Relaxed surfaces of BaCa2FH5 (P-62m)

Miller indices refer to the conventional cell with roughly a = 6.2 Å, c = 11.7 Å. A slab's termination, or an adsorbate's site, needn't be the most stable one. Unless it was free, the lattice is the bulk crystal's, which may come from another functional.

A (10-10) slab (6 Ba, 12 Ca, 6 F and 30 H atoms), relaxed in r2SCAN with the first 18 atoms held:
54
Lattice="6.1975 0 0 0 11.6737 0 0 0 25.8787" pbc="T T F"
F 2.225 0 11.768
H 2.232 3.906 11.757
H 2.232 7.768 11.757
Ca 0 0 12.045
Ca 0 3.906 12.045
Ca 0 7.768 12.045
H 4.443 2.019 12.584
H 4.459 5.837 12.612
H 4.443 9.655 12.584
H 1.344 2.019 13.294
H 1.36 5.837 13.267
H 1.344 9.655 13.294
Ca 3.099 0 13.834
Ca 3.099 3.906 13.834
Ca 3.099 7.768 13.834
F 5.324 0 14.11
H 5.331 3.906 14.122
H 5.331 7.768 14.122
H 5.215 1.95 7.914
H 5.215 9.724 7.914
H 5.158 5.837 7.987
Ca 6.093 0 8.494
Ca 6.09 3.905 8.614
Ca 6.09 7.769 8.614
F 2.023 0 8.726
H 2.064 3.907 8.651
H 2.064 7.767 8.651
Ba 3.069 1.975 10.185
Ba 3.092 5.837 10.21
Ba 3.069 9.698 10.185
F 4.811 0 10.275
H 4.755 3.899 10.317
H 4.755 7.775 10.317
H 0.405 2.088 10.383
H 0.372 5.837 10.368
H 0.405 9.586 10.383
H 3.504 2.088 15.495
H 3.47 5.837 15.511
H 3.504 9.586 15.495
F 1.712 0 15.604
H 1.656 3.899 15.561
H 1.656 7.775 15.561
Ba 6.168 1.975 15.694
Ba 6.191 5.837 15.669
Ba 6.168 9.698 15.694
F 5.122 0 17.153
H 5.163 3.907 17.228
H 5.163 7.767 17.228
Ca 2.991 3.905 17.265
Ca 2.991 7.769 17.265
Ca 2.994 0 17.385
H 2.059 5.837 17.891
H 2.116 1.95 17.965
H 2.116 9.724 17.965

A (0001) slab (3 Ba, 6 Ca, 3 F and 15 H atoms), relaxed in r2SCAN with the first 9 atoms held:
27
Lattice="6.1975 0 0 -3.0988 5.3672 0 0 0 25.4801" pbc="T T F"
H 1.734 0 11.806
H -0.867 1.501 11.806
Ca 3.099 1.789 11.806
Ca 0 3.578 11.806
H 2.232 3.866 11.806
Ba 0 0 13.737
H 3.477 0 13.737
H 1.36 2.356 13.737
H -1.739 3.011 13.737
F 1.979 0 7.641
F -0.989 1.714 7.641
F 2.109 3.653 7.641
Ca 3.099 1.789 8.243
Ca 0 3.578 8.243
Ba 0 0 9.774
H 3.531 0 9.795
H 1.333 2.309 9.795
H -1.766 3.058 9.795
H 1.642 0 15.677
H -0.821 1.422 15.677
H 2.278 3.945 15.677
Ca 3.099 1.789 15.903
Ca 0 3.578 15.903
H 3.595 0 17.302
H 1.301 2.254 17.302
H -1.797 3.113 17.302
Ba 0 0 17.638

A (10-13) slab (12 Ba, 24 Ca, 12 F and 60 H atoms), relaxed in r2SCAN with the first 45 atoms held:
108
Lattice="6.1975 0 0 3.0988 19.8882 0 0 0 28.7002" pbc="T T F"
H 5.331 3.344 12.069
F 2.225 9.973 12.088
H 5.331 16.62 12.093
Ca 3.099 3.111 12.238
Ca 6.198 9.749 12.25
Ca 3.099 16.387 12.262
H 3.509 5.667 12.716
Ba 6.198 5.682 12.736
Ba 3.099 12.368 12.814
H 6.608 12.382 12.834
H 3.477 18.969 12.775
Ba 6.198 18.969 12.775
Ca 6.198 1.663 13.288
Ca 3.099 8.301 13.3
Ca 6.198 14.938 13.312
H 2.232 1.43 13.457
F 5.324 8.077 13.462
H 8.43 14.706 13.481
H 1.344 3.782 14.083
H 4.443 10.497 14.201
H 7.558 17.062 14.158
H 4.832 0.214 14.338
F 1.747 6.852 14.35
H 4.832 13.49 14.362
H 4.443 3.207 14.499
H 4.459 16.531 14.543
H 7.542 9.922 14.618
F 5.324 5.627 15.238
H 2.232 12.275 15.243
H 5.331 18.887 15.219
Ca 3.099 5.404 15.4
Ca 6.198 12.042 15.412
Ca 3.099 18.654 15.388
H 0.41 1.322 15.866
Ba 3.099 1.337 15.886
Ba 3.099 14.624 15.925
H 6.576 14.624 15.925
H 3.509 8.037 15.984
Ba 6.198 8.022 15.964
Ca 6.198 17.205 16.439
Ca 6.198 3.955 16.45
Ca 3.099 10.593 16.462
F 2.225 3.731 16.613
H 5.331 10.36 16.631
H 8.43 16.972 16.607
H 4.904 8.64 8
H 4.695 19.344 8.338
H 5.289 1.169 8.803
F 5.357 13.863 8.844
H 1.125 5.568 8.862
H 7.456 18.81 8.938
H 2.234 7.728 8.992
Ca 6.262 7.553 9.302
Ca 3.162 0.752 9.351
Ba 3.211 9.904 9.42
F 2.276 12.448 9.521
Ca 3.357 14.323 9.539
Ba 6.164 16.869 9.495
Ba 6.14 3.402 9.573
H 3.46 16.494 9.749
H 3.349 3.246 9.783
H 6.742 10.186 9.946
H 5.074 5.754 10.101
Ca 3.103 19.356 10.056
Ca 2.878 5.976 10.218
Ca 6.382 12.6 10.364
H 5.263 18.877 10.501
H 1.331 1.47 10.904
H 7.623 14.653 10.888
H 4.565 8.311 10.99
F 4.732 11.308 11.079
H 1.622 4.435 11.241
H 7.871 17.664 11.175
H 4.476 0.965 11.386
H 1.349 7.535 11.399
H 4.473 14.245 11.466
H 1.336 6.161 17.18
H 4.447 12.747 17.151
F 4.76 2.532 17.433
H 1.671 9.189 17.42
H 4.544 18.626 17.434
H 7.653 19.373 17.383
H 7.504 12.176 17.479
H 4.823 15.806 17.483
H 4.432 5.501 17.65
F 2.113 1.392 18.376
H 8.226 14.719 18.358
Ca 6.117 1.108 18.54
Ca 2.96 7.595 18.483
H 5.154 8.001 18.53
Ca 6.095 14.038 18.65
H 3.262 10.495 18.805
H 6.598 3.676 18.853
H 6.574 17.262 19.001
Ba 3.186 16.931 19.082
Ba 6.347 10.341 19.204
Ca 3.094 12.836 19.237
Ca 6.023 19.433 19.246
Ba 3.274 3.691 19.295
Ca 6.281 6.146 19.368
H 2.203 5.847 19.59
H 5.083 12.408 19.72
H 7.432 8.086 19.84
H 4.256 14.764 19.802
F 4.387 1.032 19.928
F 3.925 19.366 19.945
H 7.357 12.747 20.143
H 4.709 5.358 20.604

A (11-20) slab (12 Ba, 24 Ca, 12 F and 60 H atoms), relaxed in r2SCAN with the first 39 atoms held:
108
Lattice="10.7345 0 0 0 11.6737 0 0 0 27.8216" pbc="T T F"
Ca 3.578 0 12.364
Ca 7.156 0 12.364
Ba 0 1.994 12.364
Ca 3.578 3.906 12.364
Ca 7.156 3.906 12.364
Ba 0 5.837 12.364
Ca 3.578 7.768 12.364
Ca 7.156 7.768 12.364
Ba 0 9.68 12.364
H 5.367 5.837 12.743
H 5.367 2.019 12.774
H 5.367 9.655 12.774
H 2.329 2.019 13.708
H 8.406 2.019 13.708
H 2.356 5.837 13.724
H 8.379 5.837 13.724
H 2.329 9.655 13.708
H 8.406 9.655 13.708
F 0 0 14.111
H 0 3.906 14.098
H 0 7.768 14.098
F 3.855 0 14.589
F 6.88 0 14.589
H 3.866 3.906 14.596
H 6.869 3.906 14.596
H 3.866 7.768 14.596
H 6.869 7.768 14.596
Ca 1.789 0 15.463
Ca 8.945 0 15.463
Ba 5.367 1.994 15.463
Ca 1.789 3.906 15.463
Ca 8.945 3.906 15.463
Ba 5.367 5.837 15.463
Ca 1.789 7.768 15.463
Ca 8.945 7.768 15.463
Ba 5.367 9.68 15.463
H 0 5.837 15.841
H 0 2.019 15.873
H 0 9.655 15.873
F 0 0 8.018
H 0 3.92 7.983
H 0 7.754 7.983
F 3.705 0 8.391
F 7.03 0 8.391
H 3.683 3.9 8.356
H 7.051 3.9 8.356
H 3.683 7.774 8.356
H 7.051 7.774 8.356
Ba 5.367 1.947 9.081
Ba 5.367 5.837 9.114
Ba 5.367 9.727 9.081
Ca 1.721 0 9.296
Ca 9.014 0 9.296
Ca 1.688 3.908 9.33
Ca 9.047 3.908 9.33
Ca 1.688 7.765 9.33
Ca 9.047 7.765 9.33
H 0 2.041 9.774
H 0 5.837 9.778
H 0 9.633 9.774
H 2.991 2.008 10.503
H 7.744 2.008 10.503
H 2.991 9.666 10.503
H 7.744 9.666 10.503
H 2.971 5.837 10.551
H 7.763 5.837 10.551
H 5.367 3.892 10.908
H 5.367 7.782 10.908
F 5.367 0 10.961
F 1.516 0 11.534
F 9.219 0 11.534
H 1.504 3.905 11.552
H 9.23 3.905 11.552
H 1.504 7.769 11.552
H 9.23 7.769 11.552
H 2.97 2.074 16.705
H 7.764 2.074 16.705
H 2.944 5.837 16.732
H 7.791 5.837 16.732
H 2.97 9.6 16.705
H 7.764 9.6 16.705
H 5.367 3.892 17.223
H 5.367 7.782 17.223
F 5.367 0 17.256
F 1.462 0 17.699
F 9.272 0 17.699
H 1.41 3.904 17.719
H 9.324 3.904 17.719
H 1.41 7.77 17.719
H 9.324 7.77 17.719
Ba 0 1.98 18.54
Ba 0 5.837 18.539
Ba 0 9.694 18.54
Ca 3.56 3.9 18.573
Ca 7.175 3.9 18.573
Ca 3.56 7.774 18.573
Ca 7.175 7.774 18.573
Ca 3.568 0 18.656
Ca 7.166 0 18.656
H 5.367 5.837 18.97
H 5.367 1.987 19.101
H 5.367 9.687 19.101
H 2.499 1.95 19.541
H 8.236 1.95 19.541
H 2.503 5.837 19.531
H 8.232 5.837 19.531
H 2.499 9.724 19.541
H 8.236 9.724 19.541
